Relaxed crystal structures

PtTiO4 (Imma), relaxed in r2SCAN:
{"group": "Imma", "cell": {"a": 5.94, "b": 6.237, "c": 8.324}, "sites": [["Pt", "4a", 0, 0, 0], ["Ti", "4d", 0.25, 0.25, 0.75], ["O", "8h", 0, 0.9574, 0.2429], ["O", "8i", 0.2178, 0.25, 0.9866]]}

AlTiTaO6 (Cm), relaxed in r2SCAN:
{"group": "Cm", "cell": {"a": 14.183, "b": 2.983, "c": 4.669, "beta": 90.8}, "sites": [["Ti", "2a", 0, 0, 0], ["Ta", "2a", 0.6753, 0, 0.5305], ["Al", "2a", 0.3595, 0, 0.4955], ["O", "2a", 0.1148, 0, 0.3165], ["O", "2a", 0.9144, 0, 0.7046], ["O", "2a", 0.5753, 0, 0.8281], ["O", "2a", 0.4507, 0, 0.2115], ["O", "2a", 0.241, 0, 0.7308], ["O", "2a", 0.7938, 0, 0.3262]]}

ThTiGeO6 (Cm), relaxed in r2SCAN:
{"group": "Cm", "cell": {"a": 9.742, "b": 3.816, "c": 7.031, "beta": 119.19}, "sites": [["Th", "2a", 0, 0, 0], ["Ti", "2a", 0.8258, 0, 0.4085], ["Ge", "2a", 0.1748, 0, 0.6027], ["O", "2a", 0.9864, 0, 0.3285], ["O", "2a", 0.0307, 0, 0.6982], ["O", "2a", 0.6651, 0, 0.1214], ["O", "2a", 0.3462, 0, 0.8795], ["O", "2a", 0.2833, 0, 0.4305], ["O", "2a", 0.7176, 0, 0.597]]}

ThTi2O6 (C2/m), relaxed in PBEsol:
{"group": "C2/m", "cell": {"a": 9.852, "b": 3.809, "c": 7.014, "beta": 119.75}, "sites": [["Th", "2a", 0, 0, 0], ["Ti", "4i", 0.8232, 0, 0.3933], ["O", "4i", 0.9752, 0, 0.3109], ["O", "4i", 0.6549, 0, 0.1062], ["O", "4i", 0.2761, 0, 0.4023]]}

ThTiGeO6 (Cm), relaxed in PBEsol:
{"group": "Cm", "cell": {"a": 9.78, "b": 3.808, "c": 7.005, "beta": 119.95}, "sites": [["Th", "2a", 0, 0, 0], ["Ti", "2a", 0.8234, 0, 0.406], ["Ge", "2a", 0.173, 0, 0.6021], ["O", "2a", 0.9826, 0, 0.3248], ["O", "2a", 0.0294, 0, 0.6978], ["O", "2a", 0.6624, 0, 0.1154], ["O", "2a", 0.3469, 0, 0.8819], ["O", "2a", 0.2779, 0, 0.4236], ["O", "2a", 0.7191, 0, 0.5981]]}

ThTiSiO6 (Cm), relaxed in r2SCAN:
{"group": "Cm", "cell": {"a": 9.428, "b": 3.762, "c": 6.936, "beta": 118.37}, "sites": [["Th", "2a", 0, 0, 0], ["Ti", "2a", 0.8333, 0, 0.4215], ["Si", "2a", 0.1797, 0, 0.6047], ["O", "2a", 1.0027, 0, 0.3448], ["O", "2a", 0.0444, 0, 0.704], ["O", "2a", 0.6741, 0, 0.1283], ["O", "2a", 0.3447, 0, 0.8652], ["O", "2a", 0.2924, 0, 0.454], ["O", "2a", 0.7151, 0, 0.6019]]}

NaLaTi2O6 (P4mm), relaxed in r2SCAN:
{"group": "P4mm", "cell": {"a": 5.47, "c": 3.923}, "sites": [["Na", "1a", 0, 0, 0], ["La", "1b", 0.5, 0.5, -0.0472], ["Ti", "2c", 0.5, 0, 0.4517], ["O", "2c", 0.5, 0, 0.9206], ["O", "4d", 0.2606, 0.2606, 0.4143]]}
